Relaxed point defects in YAlSe3 (P21/c)

Each is one defect in a periodic cell, named by the atoms that it adds and removes. Nearby atoms may have rearranged, and its site needn't be the most stable one. Unless it was free, the lattice is the bulk crystal's, which may come from another functional.

Y in place of one Se atom (Al16Se47Y17, charge +3), loosely relaxed in r2SCAN:
80
Lattice="13.5742 0 -0.0001 2.3003 12.0705 -6.7661 -2.3003 12.0705 6.7661" pbc="T T T"
Al 14.846 10.121 -5.607
Se 13.691 12.157 -5.467
Y 5.455 12.629 -5.277
Al 9.335 10.115 -5.213
Y 11.737 13.941 -4.833
Se 3.496 10.363 -4.714
Se 13.799 8.236 -4.595
Se 10.018 16.232 -4.225
Se 9.67 12.175 -4.134
Al 1.913 15.56 -3.97
Se 9.62 8.301 -3.67
Se 6.291 15.14 -3.543
Se 3.192 17.482 -3.259
Se 6.266 11.618 -2.652
Se 5.836 7.848 -2.465
Se 12.461 6.027 -2.18
Al 13.722 8.005 -2.228
Se 12.236 13.889 -2.054
Se 12.83 17.981 -1.964
Y 4.276 5.411 -1.896
Y 4.005 10.15 -1.934
Al 1.057 14.095 -1.884
Y 5.602 17.3 -1.854
Al 8.191 20.112 -1.894
Al 8.144 7.958 -1.785
Al 6.689 13.676 -1.661
Y 10.632 16.174 -1.466
Y 10.62 4.183 -1.404
Y 10.48 11.613 -1.438
Se 2.359 7.757 -1.307
Se 2.217 12.108 -1.269
Se 12.672 9.877 -1.218
Se 2.22 20.228 -1.164
Se 8.357 17.926 -0.876
Se 8.763 1.988 -0.838
Se 8.867 13.953 -0.799
Se 8.455 5.867 -0.71
Y 1.891 17.408 -0.723
Se 4.9 2.536 -0.156
Se 8.69 9.637 -0.161
Se 5.015 14.594 -0.167
Se 8.686 21.685 -0.159
Se 1.186 14.886 0.54
Se 4.57 18.058 0.618
Se 4.773 6.065 0.836
Se 4.747 10.211 0.828
Se 4.778 22.301 0.753
Al 12.577 10.112 1.148
Se 1.071 2.42 1.18
Se 11.459 12.158 1.257
Se 11.066 16.283 1.307
Se 11.242 4.156 1.412
Y 2.98 8.091 1.44
Y 3.089 12.715 1.367
Al 5.543 3.984 1.619
Al 7.072 10.061 1.572
Y 2.958 20.256 1.569
Al 5.394 16.085 1.724
Y 9.449 6.417 1.868
Y 9.251 18.595 1.94
Se 1.253 10.341 1.985
Y 9.469 13.884 1.987
Al -0.251 16.212 2.037
Se 1.006 18.24 2.001
Se 11.686 8.141 2.184
Se 7.615 16.196 2.538
Se 7.395 12.132 2.653
Se 7.466 8.229 3.077
Se 3.678 15.494 3.274
Se 3.928 11.869 3.993
Se 3.582 7.999 4.218
Se -0.235 15.84 4.364
Al 11.366 8.16 4.542
Y 1.74 10.322 4.793
Se 9.977 13.952 4.771
Al 4.261 13.945 5.025
Y 8.087 11.738 5.397
Se 10.192 9.913 5.547
Se -0.12 12.121 5.565
Al -1.372 14.099 5.61

Y in place of one Se atom (Al16Se47Y17, charge -1, atomic moments summing to 1.2 μB), relaxed in r2SCAN:
80
Lattice="13.5742 0 -0.0001 2.3003 12.0705 -6.7661 -2.3003 12.0705 6.7661" pbc="T T T"
Al 14.827 10.016 -5.61
Y 5.311 12.277 -5.454
Se 13.761 12.092 -5.396
Al 9.41 10.062 -5.215
Se 3.513 10.084 -4.777
Y 11.8 13.888 -4.802
Se 9.945 16.12 -4.152
Se 9.769 12.076 -4.052
Se 9.694 8.191 -3.752
Se 6.207 15.924 -2.984
Se 6.112 12.052 -2.756
Se 5.959 8.008 -2.619
Al 13.692 7.976 -2.244
Se 2.203 15.863 -2.193
Y 4.208 17.832 -2.15
Al 13.698 20.055 -2.245
Y 4.229 5.751 -2.055
Se 12.551 18.023 -2.066
Se 12.604 5.917 -2
Y 4.123 10.231 -1.969
Se 12.317 13.992 -1.985
Al 8.328 20.2 -1.857
Al 8.261 8.089 -1.805
Al 6.53 14.028 -1.564
Y 10.601 4.109 -1.379
Se 2.384 7.938 -1.43
Se 2.085 12 -1.445
Y 10.575 16.267 -1.351
Se 2.382 20.001 -1.416
Y 10.481 11.719 -1.341
Se 12.56 9.81 -1.244
Al 0.992 14.064 -1.196
Se 12.626 21.9 -1.212
Se 8.76 1.926 -0.772
Se 8.65 6.041 -0.69
Se 8.787 14.032 -0.745
Se 8.676 18.198 -0.646
Se 8.514 22.066 -0.389
Se 8.517 9.937 -0.323
Se 4.97 2.175 0.421
Se 5.044 14.119 0.403
Se 4.974 18.093 0.583
Se 5.016 6.038 0.657
Se 4.795 10.121 0.759
Se 4.8 22.119 0.753
Al 12.486 9.982 1.118
Se 1.055 2.218 1.232
Se 1.035 14.319 1.17
Y 2.924 12.228 1.274
Se 11.177 4.138 1.415
Y 3.035 7.915 1.35
Se 11.38 12.023 1.381
Se 11.152 16.087 1.433
Y 2.977 19.92 1.374
Al 7.161 10.703 1.744
Al 5.238 16.119 1.747
Al 5.356 4.052 1.876
Se 1.057 6.054 1.944
Y 9.222 6.431 2.047
Se 1.157 10.064 1.974
Se 1.003 18.135 2.023
Y 9.377 13.753 2.075
Y 9.346 18.294 2.112
Al -0.145 4.042 2.203
Se 11.47 8.112 2.151
Al -0.16 16.091 2.22
Se 11.382 20.258 2.156
Se 7.565 16.046 2.588
Se 7.475 8.528 3.047
Y 6.198 13.453 3.09
Se 3.868 15.847 3.722
Se 3.813 12.055 4.013
Se 3.696 7.999 4.128
Se -0.079 15.863 4.582
Y 1.844 10.178 4.732
Se 10.11 13.972 4.787
Al 4.092 14.047 5.325
Y 8.322 11.79 5.427
Se -0.097 12.017 5.375
Al -1.236 14.069 5.634

Y in place of one Se atom (Al16Se47Y17, charge -3), loosely relaxed in r2SCAN:
80
Lattice="13.5742 0 -0.0001 2.3003 12.0705 -6.7661 -2.3003 12.0705 6.7661" pbc="T T T"
Al 14.832 10.067 -5.605
Y 5.341 12.304 -5.552
Se 13.838 12.175 -5.354
Al 9.382 10.027 -5.28
Se 3.538 10.091 -4.929
Y 11.797 13.876 -4.671
Se 13.607 8.317 -4.556
Se 9.826 11.984 -4.054
Se 9.931 16.055 -4.089
Se 9.664 8.136 -3.852
Se 5.988 12.277 -2.858
Se 6.276 16.055 -2.934
Se 5.979 7.987 -2.781
Al 13.678 8.018 -2.185
Se 2.251 15.851 -2.214
Y 4.199 17.885 -2.197
Al 13.663 20.063 -2.212
Y 4.198 5.872 -2.065
Y 4.141 10.24 -2.123
Se 12.726 5.871 -1.966
Al 8.231 8.184 -1.876
Se 12.325 13.934 -1.902
Se 12.619 17.977 -1.927
Al 8.424 19.802 -1.637
Se 2.029 11.94 -1.519
Al 6.472 14.136 -1.51
Se 2.377 20.062 -1.495
Se 2.358 8.034 -1.421
Y 10.594 4.242 -1.269
Y 10.257 11.623 -1.259
Y 10.646 16.185 -1.31
Se 12.315 9.688 -1.187
Al 1.056 14.034 -1.185
Se 12.459 21.836 -1.185
Se 8.805 2.008 -0.664
Se 8.768 14.032 -0.728
Se 8.81 6.251 -0.617
Se 8.054 10.048 -0.477
Se 8.542 17.861 -0.42
Se 8.595 21.94 -0.437
Se 5.072 2.139 0.434
Se 5.072 14.237 0.426
Se 5.046 6.011 0.621
Al 5.371 10.099 0.563
Se 4.915 18.051 0.572
Se 4.808 22.147 0.638
Y 3.187 12.092 1.082
Se 1.112 2.285 1.181
Al 12.458 10.029 1.163
Se 1.182 14.271 1.169
Y 3.259 8.166 1.293
Se 11.371 12.101 1.328
Y 2.968 19.902 1.283
Se 11.217 4.117 1.487
Se 11.259 16.097 1.458
Al 5.341 16.121 1.847
Al 5.328 4.045 1.853
Se 1.12 6.143 1.914
Se 1.166 10.114 1.859
Se 0.945 18.18 1.996
Y 9.408 13.874 2.103
Al -0.04 4.128 2.193
Y 9.251 6.32 2.169
Se 11.33 8.207 2.205
Al -0.013 16.033 2.175
Y 9.445 18.297 2.197
Se 7.626 16.129 2.722
Se 7.559 12.113 2.859
Se 7.409 8.092 3.241
Y 5.555 10.288 3.386
Se 4 16.114 3.856
Se 3.666 12.304 3.992
Se 3.772 8.028 4.21
Se 0.054 15.822 4.544
Y 1.84 10.236 4.571
Se 10.125 14.107 4.838
Se -0.199 11.99 5.31
Al 4.219 14.225 5.292
Y 8.344 11.911 5.463
Al -1.182 14.105 5.595

Y in place of one Se atom (Al16Se47Y17, charge +2, atomic moments summing to 0.6 μB), loosely relaxed in r2SCAN:
80
Lattice="13.5742 0 -0.0001 2.3003 12.0705 -6.7661 -2.3003 12.0705 6.7661" pbc="T T T"
Al 14.846 10.124 -5.618
Se 13.692 12.16 -5.472
Y 5.437 12.614 -5.295
Al 9.325 10.113 -5.216
Y 11.748 13.949 -4.822
Se 3.488 10.349 -4.726
Se 13.778 8.249 -4.6
Se 10.005 16.221 -4.222
Se 9.693 12.169 -4.134
Al 1.919 15.53 -3.934
Se 9.635 8.305 -3.664
Se 6.278 15.144 -3.542
Se 3.175 17.449 -3.223
Se 6.269 11.63 -2.664
Se 5.838 7.849 -2.48
Se 12.462 6.031 -2.18
Al 13.721 8.011 -2.234
Y 4.021 10.144 -1.959
Se 12.239 13.902 -2.045
Se 12.794 18.001 -1.978
Y 4.257 5.433 -1.932
Al 1.076 14.125 -1.875
Al 8.188 20.101 -1.899
Al 8.136 7.963 -1.791
Y 5.568 17.285 -1.835
Al 6.687 13.686 -1.666
Y 10.644 16.197 -1.466
Y 10.627 4.183 -1.389
Y 10.485 11.631 -1.438
Se 2.35 7.773 -1.301
Se 2.226 12.11 -1.278
Se 12.67 9.886 -1.226
Se 2.221 20.276 -1.241
Se 8.361 17.927 -0.87
Se 8.763 1.992 -0.83
Se 8.864 13.965 -0.799
Se 8.478 5.884 -0.699
Y 1.942 17.51 -0.61
Se 8.685 9.654 -0.177
Se 5.018 14.585 -0.152
Se 8.674 21.687 -0.171
Se 4.9 2.515 -0.145
Se 1.195 14.872 0.562
Se 4.631 18.072 0.65
Se 4.773 6.057 0.812
Se 4.75 10.219 0.817
Se 4.773 22.293 0.764
Al 12.59 10.111 1.142
Se 1.086 2.442 1.162
Se 11.462 12.153 1.263
Se 11.072 16.277 1.309
Se 11.249 4.149 1.418
Y 3 8.093 1.439
Y 3.067 12.726 1.356
Y 2.924 20.183 1.505
Al 5.527 3.981 1.62
Al 7.068 10.057 1.562
Al 5.409 16.083 1.727
Y 9.458 6.394 1.901
Y 9.252 18.584 1.937
Se 1.26 10.337 1.985
Y 9.474 13.886 1.985
Al -0.241 16.182 2.043
Se 0.956 18.229 2.083
Se 11.672 8.144 2.158
Se 7.628 16.183 2.551
Se 7.409 12.121 2.651
Se 7.453 8.218 3.059
Se 3.692 15.507 3.289
Se 3.928 11.881 3.977
Se 3.579 7.988 4.218
Se -0.244 15.819 4.373
Al 11.362 8.154 4.518
Y 1.751 10.313 4.806
Se 9.974 13.947 4.768
Al 4.259 13.944 5.028
Y 8.088 11.744 5.399
Se 10.163 9.892 5.538
Se -0.133 12.099 5.549
Al -1.367 14.081 5.61

Y in place of one Se atom (Al16Se47Y17, charge -2, atomic moments summing to 0.5 μB), loosely relaxed in r2SCAN:
80
Lattice="13.5742 0 -0.0001 2.3003 12.0705 -6.7661 -2.3003 12.0705 6.7661" pbc="T T T"
Al 14.831 10.066 -5.608
Y 5.352 12.327 -5.543
Al 9.383 10.03 -5.273
Se 13.85 12.181 -5.344
Se 3.548 10.089 -4.96
Y 11.798 13.87 -4.664
Se 13.62 8.315 -4.551
Se 9.941 16.069 -4.097
Se 9.818 11.987 -4.046
Se 9.659 8.143 -3.84
Se 6.281 16.05 -2.944
Se 5.987 12.258 -2.844
Se 5.952 8.002 -2.745
Al 13.677 8.02 -2.183
Y 4.088 10.254 -2.176
Se 2.243 15.839 -2.214
Y 4.198 17.854 -2.171
Al 13.673 20.067 -2.216
Y 4.195 5.835 -2.089
Se 12.722 5.878 -1.965
Al 8.22 8.176 -1.873
Se 12.324 13.932 -1.895
Se 12.606 17.994 -1.947
Al 8.399 19.812 -1.651
Se 2.021 11.925 -1.503
Al 6.48 14.133 -1.514
Se 2.377 20.048 -1.479
Se 2.363 8.012 -1.425
Y 10.588 4.252 -1.28
Y 10.261 11.626 -1.255
Y 10.646 16.193 -1.313
Se 12.335 9.704 -1.184
Al 1.05 14.028 -1.167
Se 12.452 21.826 -1.187
Se 8.807 2.005 -0.662
Se 8.774 14.035 -0.728
Se 8.78 6.237 -0.618
Se 8.068 10.023 -0.434
Se 8.55 17.878 -0.429
Se 8.589 21.946 -0.438
Se 5.077 2.154 0.421
Se 5.061 14.239 0.404
Al 5.45 10.211 0.503
Se 5.03 6.019 0.609
Se 4.936 18.056 0.583
Se 4.805 22.152 0.657
Y 3.228 12.053 1.082
Se 1.124 2.3 1.186
Al 12.478 10.036 1.162
Se 1.202 14.246 1.18
Y 3.216 8.1 1.298
Se 11.382 12.099 1.336
Y 2.981 19.889 1.299
Se 11.209 4.119 1.48
Se 11.267 16.104 1.453
Al 5.35 16.108 1.839
Al 5.344 4.053 1.852
Se 1.104 6.148 1.941
Se 1.188 10.104 1.879
Se 0.954 18.164 1.983
Y 9.423 13.882 2.098
Al -0.059 4.123 2.195
Y 9.261 6.338 2.156
Se 11.341 8.222 2.203
Al -0.004 16.014 2.164
Y 9.449 18.306 2.191
Se 7.635 16.13 2.71
Se 7.569 12.127 2.876
Se 7.333 8.094 3.179
Y 5.567 10.318 3.386
Se 4.009 16.093 3.846
Se 3.639 12.293 3.997
Se 3.748 8.047 4.211
Se 0.053 15.804 4.535
Y 1.794 10.235 4.619
Se 10.12 14.112 4.841
Se -0.214 11.993 5.321
Al 4.233 14.215 5.289
Y 8.364 11.91 5.474
Al -1.196 14.111 5.603

Al in place of one Se atom (Al17Se47Y16, charge +1), relaxed in r2SCAN:
80
Lattice="13.5742 0 -0.0001 2.3003 12.0705 -6.7661 -2.3003 12.0705 6.7661" pbc="T T T"
Al 14.873 10.026 -5.619
Se 3.313 14.336 -5.469
Se 13.775 12.097 -5.432
Y 5.378 12.394 -5.441
Al 9.365 10.063 -5.247
Se 3.552 10.141 -4.822
Y 11.769 13.843 -4.741
Se 13.769 8.195 -4.59
Se 9.966 16.119 -4.157
Se 9.724 12.08 -4.085
Se 9.723 8.253 -3.716
Se 6.184 15.93 -3.065
Se 6.145 12.072 -2.744
Se 5.923 8.048 -2.617
Al 13.774 20.073 -2.264
Al 13.736 8.032 -2.223
Al 1.165 16.245 -2.194
Y 4.35 17.934 -2.227
Se 2.063 3.951 -2.057
Y 4.261 5.716 -2.052
Se 12.54 6.019 -1.994
Y 4.064 10.339 -2.025
Se 12.822 17.846 -2.038
Al 8.205 7.974 -1.868
Se 12.227 13.886 -1.927
Al 8.286 20.11 -1.833
Al 6.454 14.078 -1.559
Se 2.437 7.988 -1.465
Y 10.637 4.162 -1.391
Y 10.431 11.647 -1.373
Y 10.527 16.152 -1.358
Se 2.424 19.976 -1.43
Se 2.211 12.226 -1.322
Se 12.661 9.902 -1.228
Se 12.495 21.757 -1.216
Al 1.024 2.049 -1.082
Se 8.816 1.959 -0.751
Se 8.731 13.99 -0.752
Al 0.845 14.122 -0.837
Se 8.571 5.929 -0.726
Se 8.698 18.113 -0.667
Se 8.621 9.719 -0.284
Se 8.586 21.934 -0.334
Se 4.891 14.406 0.236
Se 5.009 2.237 0.305
Se 5.047 6.08 0.64
Se 5.007 18.14 0.56
Se 4.858 10.203 0.719
Se 4.775 22.157 0.753
Al 12.594 10.044 1.137
Y 3.123 7.995 1.296
Se 11.299 11.988 1.339
Se 11.244 4.105 1.435
Y 3.105 12.448 1.389
Se 11.184 16.162 1.419
Y 2.996 19.906 1.387
Se 0.756 14.028 1.535
Al 7.126 10.059 1.561
Al 5.376 4.062 1.799
Al 5.363 16.159 1.798
Se 1.127 6.254 1.87
Y 9.358 6.319 1.923
Se 1.271 10.174 1.965
Y 9.45 13.863 2.016
Se 1.078 18.036 1.978
Se 11.485 8.165 2.148
Y 9.365 18.408 2.071
Al 0.014 4.251 2.201
Al -0.159 16.066 2.336
Se 7.642 16.113 2.603
Se 7.427 12.071 2.744
Se 7.45 8.193 3.036
Se 3.848 15.856 3.658
Se 3.704 8.092 4.107
Se 3.864 12.034 4.089
Y 1.811 10.286 4.753
Se 10.065 13.972 4.797
Al 4.229 14.069 5.219
Y 8.239 11.746 5.436
Se -0.19 12.045 5.434

Al in place of one Se atom (Al17Se47Y16, charge +3), relaxed in r2SCAN:
80
Lattice="13.5742 0 -0.0001 2.3003 12.0705 -6.7661 -2.3003 12.0705 6.7661" pbc="T T T"
Al 14.875 10.099 -5.57
Se 13.646 12.087 -5.36
Y 5.397 12.493 -5.394
Al 9.304 10.141 -5.295
Y 11.746 13.957 -4.802
Se 3.542 10.23 -4.735
Al 2.096 16.06 -4.497
Se 9.586 12.26 -4.288
Se 9.857 16.085 -4.155
Se 9.829 8.597 -3.508
Se 6.001 15.766 -3.163
Se 6.182 11.951 -2.692
Se 5.908 7.957 -2.56
Al 13.783 8.039 -2.254
Se 1.933 3.941 -2.139
Se 12.447 6.121 -2.14
Se 2.055 15.865 -2.122
Se 12.503 18.081 -2.117
Al 13.627 20.119 -2.122
Y 4.258 5.522 -1.982
Y 4.114 10.23 -1.98
Se 12.28 13.848 -2.005
Y 4.158 17.761 -2.014
Al 8.211 20.008 -1.909
Al 8.194 7.979 -1.842
Y 10.367 11.558 -1.692
Al 6.509 14.014 -1.605
Y 10.646 4.241 -1.415
Se 2.444 7.92 -1.378
Y 10.592 16.209 -1.386
Se 2.325 20.024 -1.399
Se 12.679 9.933 -1.267
Se 2.326 12.078 -1.069
Al 0.948 13.996 -1.133
Se 8.803 13.946 -0.863
Se 8.788 2.015 -0.835
Se 8.518 17.974 -0.767
Se 8.518 5.95 -0.723
Se 8.295 9.901 -0.32
Se 8.666 21.683 -0.216
Se 4.868 2.403 0.122
Se 5.175 14.175 0.403
Se 4.929 6.129 0.716
Se 4.965 18.161 0.668
Se 4.719 22.156 0.783
Al 12.729 10.148 1.063
Se 0.878 2.17 1.199
Se 11.139 11.946 1.237
Se 0.607 14.162 1.243
Al 6.131 9.974 1.298
Se 11.142 4.162 1.381
Y 2.794 7.752 1.42
Se 11.069 16.284 1.401
Y 2.904 19.937 1.419
Y 2.994 12.806 1.612
Al 5.28 4.07 1.816
Al 9.427 10.271 1.815
Al 5.328 16.116 1.775
Y 9.282 14.101 1.947
Y 9.259 18.659 1.908
Y 9.183 6.249 2.007
Se 1.324 10.227 1.988
Se 0.756 6.147 2.108
Se 1.067 18.057 2.091
Se 11.577 20.246 2.143
Se 11.148 8.536 2.194
Al -0.267 16.143 2.26
Se 7.68 11.73 2.636
Se 7.578 16.287 2.603
Se 7.288 8.288 2.868
Se 3.659 15.535 3.442
Se 3.594 7.985 4.133
Se 4.012 11.856 4.091
Se 9.967 13.93 4.712
Y 1.792 10.226 4.8
Al 4.213 13.954 5.188
Se -0.085 12.106 5.413
Y 8.111 11.743 5.541
Se 10.307 9.956 5.576
Al -1.361 14.078 5.59

Al in place of one Se atom (Al17Se47Y16, charge +5), loosely relaxed in r2SCAN:
80
Lattice="13.5742 0 -0.0001 2.3003 12.0705 -6.7661 -2.3003 12.0705 6.7661" pbc="T T T"
Al 14.85 10.045 -5.554
Y 5.459 12.474 -5.467
Al 9.323 10.212 -5.385
Se 13.662 12.039 -5.119
Se 3.574 10.204 -4.936
Y 11.711 13.964 -4.78
Al 2.057 15.982 -4.531
Se 9.54 12.289 -4.321
Se 9.831 16.122 -4.179
Se 9.888 8.617 -3.664
Se 5.997 15.725 -3.229
Se 6.148 11.93 -2.762
Se 5.958 8.043 -2.641
Al 13.803 8.037 -2.252
Y 4.036 10.234 -2.252
Se 1.921 15.858 -2.157
Al 13.602 20.097 -2.154
Se 2.044 4.045 -2.148
Y 4.35 5.629 -2.093
Se 12.344 18.154 -2.118
Se 12.504 6.096 -2.022
Se 12.21 13.856 -2.003
Y 4.1 17.615 -2.001
Al 8.262 8.131 -1.896
Al 8.073 19.765 -1.858
Y 10.363 11.54 -1.726
Al 6.506 13.981 -1.661
Y 10.601 4.301 -1.378
Se 2.48 7.945 -1.393
Y 10.527 16.194 -1.403
Se 2.283 19.942 -1.443
Se 12.673 9.923 -1.3
Al 1.119 2.106 -1.178
Al 0.886 13.966 -1.186
Se 12.639 22.002 -1.172
Se 2.293 12.061 -1.139
Se 8.862 1.958 -0.859
Se 8.531 6.087 -0.754
Se 8.77 13.934 -0.837
Se 8.438 17.886 -0.587
Se 8.655 21.846 -0.546
Se 8.277 10.047 -0.427
Se 4.963 2.276 0.072
Se 5.112 14.165 0.305
Se 4.896 6.036 0.649
Se 4.978 18.097 0.646
Se 4.759 22.153 0.665
Al 12.741 10.126 1.023
Se 0.906 2.116 1.184
Se 11.185 11.977 1.204
Se 0.533 14.157 1.201
Y 2.973 19.91 1.349
Se 11.077 4.169 1.404
Y 2.726 7.567 1.417
Se 11.115 16.288 1.384
Y 2.893 12.866 1.477
Al 9.463 10.322 1.607
Al 5.272 3.992 1.745
Al 5.317 16.05 1.738
Se 1.369 10.17 1.91
Y 9.162 6.277 1.982
Y 9.373 14.151 1.951
Se 1.099 18.076 1.992
Se 0.664 6.077 2.113
Y 9.301 18.506 2.067
Se 11.554 20.194 2.134
Se 11.086 8.551 2.164
Al -0.215 16.17 2.252
Se 7.547 16.195 2.652
Se 6.763 8.366 2.849
Se 7.881 11.735 2.855
Se 3.642 15.434 3.4
Al 6.12 10.427 3.841
Se 4.076 11.752 3.918
Se 3.458 7.859 4.187
Y 1.672 10.095 4.735
Se 10.148 14.161 4.704
Al 4.318 13.927 5.147
Se 0.038 12.187 5.267
Y 8.605 12.036 5.687

Al in place of one Se atom (Al17Se47Y16, charge -1), loosely relaxed in r2SCAN:
80
Lattice="13.5742 0 -0.0001 2.3003 12.0705 -6.7661 -2.3003 12.0705 6.7661" pbc="T T T"
Se 13.782 12.111 -5.451
Y 5.321 12.385 -5.467
Al 9.362 10.066 -5.264
Se 3.537 10.108 -4.827
Y 11.785 13.889 -4.745
Se 13.707 8.231 -4.583
Al 2.21 16.141 -4.25
Se 9.748 12.073 -4.103
Se 9.943 16.115 -4.141
Se 9.739 8.265 -3.72
Se 6.182 15.956 -3.048
Se 6.112 12.097 -2.754
Se 5.917 8.035 -2.658
Al 13.712 8.026 -2.22
Al 13.775 20.038 -2.237
Se 2.09 3.911 -2.099
Y 4.215 5.744 -2.063
Se 12.963 17.773 -2.065
Y 4.226 17.892 -2.141
Se 12.561 5.988 -2.035
Y 4.077 10.311 -2.023
Al 8.197 8.007 -1.885
Se 12.246 13.864 -1.948
Al 8.277 20.124 -1.885
Al 1.674 16.496 -1.686
Al 6.45 14.101 -1.565
Y 10.632 4.162 -1.372
Se 2.404 7.987 -1.449
Y 10.439 11.701 -1.383
Se 2.196 12.164 -1.368
Y 10.639 16.176 -1.368
Se 2.432 20.166 -1.445
Se 12.597 9.862 -1.208
Se 12.442 21.721 -1.21
Al 1.037 2.031 -1.085
Al 0.928 14.201 -0.977
Se 8.803 1.956 -0.768
Se 8.74 14.033 -0.768
Se 8.63 6.009 -0.695
Se 8.795 18.15 -0.704
Se 8.522 9.828 -0.378
Se 8.566 21.953 -0.371
Se 5.027 2.204 0.324
Se 4.904 14.389 0.267
Se 5.016 6.057 0.63
Se 5.134 18.222 0.627
Se 4.802 10.116 0.734
Se 4.773 22.158 0.754
Al 12.558 22.1 1.139
Al 12.561 10.04 1.156
Se 1.052 2.257 1.266
Se 11.286 12 1.34
Y 3.055 12.394 1.315
Y 2.991 19.866 1.323
Se 11.215 4.073 1.376
Y 2.989 7.874 1.357
Se 11.196 16.147 1.422
Al 7.086 10.033 1.532
Se 0.741 13.976 1.457
Al 5.345 4.05 1.812
Al 5.346 16.188 1.791
Se 1.038 6.126 1.888
Y 9.422 6.232 1.965
Se 1.242 10.151 1.96
Y 9.431 13.87 1.998
Se 1.028 18.052 1.989
Y 9.351 18.384 2.057
Se 11.406 8.207 2.169
Al -0.116 16.009 2.295
Se 7.631 16.104 2.606
Se 7.437 12.038 2.726
Se 7.457 8.167 2.993
Se 3.889 15.954 3.711
Se 3.852 12.116 4.018
Se 3.698 8.113 4.11
Y 1.865 10.304 4.742
Se 10.068 13.97 4.779
Al 4.214 14.108 5.205
Y 8.241 11.752 5.428
Se -0.183 12.037 5.384

Al in place of one Se atom (Al17Se47Y16, charge -3), loosely relaxed in r2SCAN:
80
Lattice="13.5742 0 -0.0001 2.3003 12.0705 -6.7661 -2.3003 12.0705 6.7661" pbc="T T T"
Se 13.711 12.119 -5.537
Y 5.376 12.344 -5.421
Al 9.412 10.036 -5.258
Se 3.504 10.156 -4.755
Y 11.797 13.859 -4.786
Se 13.719 8.282 -4.596
Se 9.965 16.099 -4.157
Se 9.784 12.036 -4.06
Se 9.753 8.204 -3.768
Se 6.209 15.871 -3.148
Se 6.123 12.045 -2.715
Se 5.956 7.989 -2.612
Al 13.715 8.007 -2.237
Se 2.014 15.913 -2.188
Al 13.707 20.077 -2.229
Y 4.228 5.72 -2.067
Se 12.635 5.931 -2.066
Se 12.356 13.932 -1.963
Se 12.541 18.047 -2.034
Y 4.135 10.201 -1.936
Y 4.285 17.585 -1.885
Al 8.262 20.097 -1.886
Al 8.285 8.079 -1.843
Al 6.554 14.079 -1.61
Y 10.607 4.169 -1.398
Se 2.379 7.91 -1.385
Y 10.618 16.225 -1.367
Se 2.366 19.911 -1.375
Y 10.479 11.686 -1.322
Se 12.616 9.836 -1.198
Se 2.313 12.07 -1.216
Al 1.031 14.022 -1.105
Se 8.806 14.032 -0.805
Se 8.753 2.018 -0.723
Se 8.667 6.057 -0.679
Se 8.637 18.083 -0.683
Se 8.51 9.917 -0.361
Se 8.544 21.94 -0.396
Se 4.824 14.775 -0.078
Se 4.997 2.202 0.329
Se 4.999 6.052 0.626
Se 4.806 9.984 0.762
Se 5.005 18.229 0.786
Se 4.786 22.14 0.777
Al 12.552 22.157 1.101
Se 1.011 2.203 1.227
Al 12.595 10.053 1.181
Se 1.104 14.208 1.254
Se 11.185 4.12 1.388
Y 2.983 7.882 1.421
Se 11.387 12.057 1.361
Y 3.613 12.519 1.435
Se 11.208 16.098 1.407
Y 2.937 19.95 1.408
Al 7.122 10.434 1.744
Al 5.399 4.047 1.776
Al 5.41 16.125 1.833
Se 1.27 10.158 1.97
Y 9.291 13.792 2.027
Se 0.969 18.128 2.037
Y 9.423 18.371 2.01
Y 9.304 6.365 2.059
Al -0.143 4.039 2.219
Se 1.07 6.034 2.156
Se 11.461 8.193 2.165
Al -0.097 16.022 2.208
Se 7.669 16.21 2.603
Al 6.68 12.688 2.76
Se 7.406 8.255 2.993
Se 3.849 15.838 3.657
Se 3.628 7.912 4.206
Se 3.601 12.048 4.21
Se -0.086 15.823 4.587
Y 1.756 10.131 4.753
Se 10.062 13.982 4.77
Y 8.144 11.804 5.207
Al 4.201 14.062 5.232
Se 10.252 9.835 5.51
Se -0.196 11.958 5.471
Al -1.282 14.036 5.623
